Relaxed structures from a DFT study of N on O's site in amorphous In-Ga-Zn oxide (In:Ga:Zn = 5:1:3)

They can include metastable forms and reference structures, such as a clean host or a free molecule. Learned potentials proposed many of the starting structures, and made any amorphous part.

A periodic cell (Ga8In40NO95Zn24, charge -1), relaxed in HSE06:
168
Lattice="12.9606 0 0 0 12.9606 0 0 0 12.9606" pbc="T T T"
O 10.527 2.222 0.06
In 6.57 4.041 0.449
In 2.279 6.943 0.401
Zn 8.026 11.742 0.411
In 11.524 0.353 0.47
O 2.079 4.787 0.451
O 4.503 10.366 0.61
Zn 11.283 3.919 0.744
O 6.683 7.688 0.824
O 8.927 9.941 0.845
O 0.477 0.969 0.909
Ga 3.656 3.531 0.927
O 4.765 5.073 0.853
O 10.538 5.77 1.052
Zn 1.058 11.89 1.238
O 6.471 12.726 1.196
O 5.339 2.466 1.291
O 9.867 12.343 1.301
O 11.674 9.049 1.553
O 0.671 6.747 1.718
Zn 3.015 9.548 1.709
O 2.787 12.747 1.77
Ga 10.429 10.524 1.921
Zn 11.724 7.064 1.985
O 3.493 7.574 2.044
O 12.45 3.675 2.227
O 7.301 4.907 2.238
Zn 5.406 11.303 2.243
In 1.157 4.767 2.346
In 5.407 6.431 2.293
Zn 1.74 1.411 2.388
In 7.84 8.784 2.377
O 2.735 3.158 2.53
Zn 9.204 5.503 2.48
O 1.464 10.436 2.577
Zn 9.44 0.676 2.677
In 6.017 1.187 2.791
O 11.91 11.319 2.845
O 11.211 1.342 3.091
O 7.997 1.754 3.28
O 4.006 10.216 3.341
O 8.829 7.16 3.424
O 9.494 9.854 3.403
O 6.809 10.407 3.354
In 12.806 9.468 3.527
Ga 11.575 3.024 3.695
Zn 7.324 3.643 3.718
O 6.221 7.749 3.679
In 2.782 11.921 3.73
O 10.088 4.153 3.834
O 4.994 12.706 3.773
In 2.665 7.185 3.933
O 11.725 7.53 3.912
O 1.073 0.484 4.004
O 4.308 5.68 4.006
O 1.453 5.519 4.213
O 5.724 2.641 4.3
In 11.764 12.675 4.34
In 3.948 3.66 4.417
O 9.617 12.604 4.486
In 5.273 9.358 4.689
O 1.164 8.333 4.823
In 10.052 8.347 4.842
In 8.309 11.005 4.78
Zn 8.448 1.064 5.161
O 12.576 2.942 5.235
In 7.483 6.87 5.174
O 2.258 2.918 5.338
O 7.517 4.767 5.316
O 11.531 9.857 5.339
Ga 0.86 1.534 5.54
O 3.807 8.054 5.525
O 8.063 9.001 5.53
Zn 12.702 7.106 5.587
O 3.16 12.227 5.724
In 9.579 4.528 5.771
In 5.198 12.557 5.882
O 7.332 12.577 5.906
In 1.091 4.518 5.998
O 12.446 0.238 6.188
O 9.459 6.679 6.217
O 8.541 2.506 6.363
In 4.428 6.131 6.375
O 12.244 5.465 6.461
O 5.521 10.461 6.467
N 4.549 4.07 6.555
In 6.428 3.156 6.745
O 1.18 10.52 6.698
O 6.22 7.085 6.821
In 2.087 8.573 6.802
O 2.309 6.279 6.872
Ga 12.416 9.973 6.928
O 5.172 1.306 7.119
O 1.793 1.365 7.195
Zn 3.485 2.527 7.184
Zn 7.229 9.565 7.206
O 12.919 8.23 7.433
O 8.775 10.695 7.498
In 1.953 12.231 7.456
O 9.957 4.348 7.774
Zn 8.025 12.435 7.811
Zn 11.643 12.937 7.939
O 1.133 4.086 8.226
O 11.555 10.951 8.205
In 12.001 4.519 8.323
In 9.253 2.426 8.424
In 9.586 6.488 8.352
O 3.101 8.976 8.539
O 9.71 0.374 8.565
In 4.714 10.278 8.64
O 3.632 12.02 8.646
O 7.17 2.866 8.735
O 10.377 8.366 8.728
Ga 9.973 10.139 8.736
O 11.869 2.511 8.911
In 2.334 5.751 8.893
In 6.279 7.137 8.946
O 6.435 9.167 8.896
O 6.496 12.25 8.985
O 0.482 12.897 9.007
In 1.111 2.022 9.074
O 4.405 6.268 9.131
In 4.893 0.634 9.153
O 3.396 2.117 9.288
O 7.864 5.862 9.271
O 11.253 6 9.612
In 12.351 7.997 9.555
O 1.266 7.16 9.933
In 7.437 4.043 10.431
O 9.432 2.923 10.477
O 0.451 9.829 10.507
O 9.785 10.629 10.482
Zn 9.843 12.557 10.477
In 2.384 8.819 10.581
O 2.739 4.863 10.748
Zn 3.848 3.204 10.798
O 4.13 10.046 10.832
In 0.183 11.881 10.798
Zn 6.881 11.881 10.821
In 11.504 2.542 11.008
Ga 4.458 5.946 10.999
O 0.733 2.474 11.093
O 5.428 4.376 11.149
O 6.128 7.222 11.149
O 11.514 0.347 11.227
O 5.157 0.058 11.302
O 11.97 7.802 11.649
O 1.975 12.474 11.729
O 8.378 12.876 11.722
Zn 1.106 4.319 11.756
In 10.723 6.219 11.834
O 9.115 7.598 11.773
Zn 8.901 9.533 11.808
O 12.018 4.481 11.921
O 3.675 7.384 11.873
O 7.029 10.301 11.909
Zn 8.84 1.78 12.07
O 7.092 2.496 12.126
In 3.777 11.691 12.126
In 5.421 8.97 12.199
O 7.996 5.096 12.256
Ga 7.553 6.859 12.282
Zn 1.736 1.329 12.393
O 3.344 2.384 12.49
In 12.765 9.32 12.719
Zn 5.801 1.148 12.767
O 1.842 8.979 12.864
O 12.573 11.397 12.889
